Relaxed surfaces of YIrC4N4 (I4/m)

Miller indices refer to the conventional cell with roughly a = 7.5 Å, c = 6.1 Å. A slab's termination, or an adsorbate's site, needn't be the most stable one. Unless it was free, the lattice is the bulk crystal's, which may come from another functional.

A (001) slab (16 C, 4 Ir, 16 N and 4 Y atoms), relaxed in r2SCAN+rVV10 with the first 20 atoms held:
40
Lattice="7.3755 0 0 0 7.3755 0 0 0 24.1592" pbc="T T F"
Y 0 0 10.603
N 2.113 0.968 10.603
C 2.732 1.955 10.603
N 6.408 2.113 10.603
C 5.42 2.732 10.603
Ir 3.688 3.688 10.603
C 1.955 4.644 10.603
N 0.968 5.263 10.603
C 4.644 5.42 10.603
N 5.263 6.408 10.603
Ir 0 0 13.556
C 5.643 0.956 13.556
N 4.655 1.575 13.556
C 0.956 1.733 13.556
N 1.575 2.72 13.556
Y 3.688 3.688 13.556
N 5.8 4.655 13.556
C 6.42 5.643 13.556
N 2.72 5.8 13.556
C 1.733 6.42 13.556
N 4.762 1.703 7.446
N 1.703 2.613 7.446
N 5.673 4.762 7.446
N 2.613 5.673 7.446
C 5.715 1.047 7.608
C 1.047 1.661 7.608
C 6.328 5.715 7.608
C 1.661 6.328 7.608
Ir 0 0 7.722
Y 3.688 3.688 7.849
Y 0 0 16.31
Ir 3.688 3.688 16.438
C 2.641 2.027 16.551
C 5.348 2.641 16.551
C 2.027 4.735 16.551
C 4.735 5.348 16.551
N 1.985 1.074 16.713
N 6.301 1.985 16.713
N 1.074 5.391 16.713
N 5.391 6.301 16.713

A (111) slab (24 C, 6 Ir, 24 N and 6 Y atoms), relaxed in r2SCAN+rVV10 with the first 28 atoms held:
60
Lattice="9.4488 0 0 -3.6917 8.6978 0 0 0 29.6266" pbc="T T F"
N 8.694 1.471 12.203
C 6.857 5.69 12.293
C 1.526 4.586 12.411
N 6.374 4.648 12.488
N 4.108 7.177 13.229
C -0.493 7.239 13.306
C 3.625 6.135 13.424
N 5.48 1.656 13.514
Y 0 0 13.836
Ir 2.879 4.349 13.836
C 2.132 2.563 14.248
N 0.277 7.042 14.158
N 1.649 1.52 14.443
C 6.251 1.458 14.366
N -0.616 4.05 15.184
C 4.231 4.112 15.261
C -1.1 3.008 15.379
N -2.936 7.227 15.469
Ir 7.603 1.222 15.791
Y 1.033 5.571 15.791
N 5.002 3.915 16.113
C 3.165 8.134 16.202
C -2.165 7.029 16.32
N 2.682 7.091 16.398
N 4.108 0.923 17.138
C 8.955 0.985 17.216
C -0.067 8.578 17.334
N 1.788 4.1 17.423
N -2.173 7.144 8.867
N -0.89 4.259 9.052
C 5.104 2.981 9.249
C 7.82 3.435 9.431
N 4.241 3.746 9.486
N 1.432 7.886 9.821
Ir 6.658 1.921 9.912
Y -0.122 6.208 9.918
C 5.665 0.22 9.965
C -2.452 7.395 9.98
C 7.99 1.475 11.264
N 3.036 1.636 11.413
C 2.609 0.562 11.54
N 0.811 4.89 11.539
Y 4.81 3.061 11.805
Ir -1.778 7.45 11.871
Y 5.672 2.51 17.821
Ir -0.881 6.819 17.756
N 0.222 0.681 18.087
C -1.576 5.009 18.086
N 7.446 3.935 18.214
C 2.492 4.096 18.362
C -0.207 6.873 19.647
Ir 3.824 3.649 19.714
C 4.817 5.35 19.661
Y -2.537 8.06 19.708
N 5.358 6.382 19.806
N 6.241 1.825 20.14
C 2.662 2.135 20.196
C 5.377 2.589 20.378
N 1.923 1.312 20.575
N -0.486 7.124 20.76
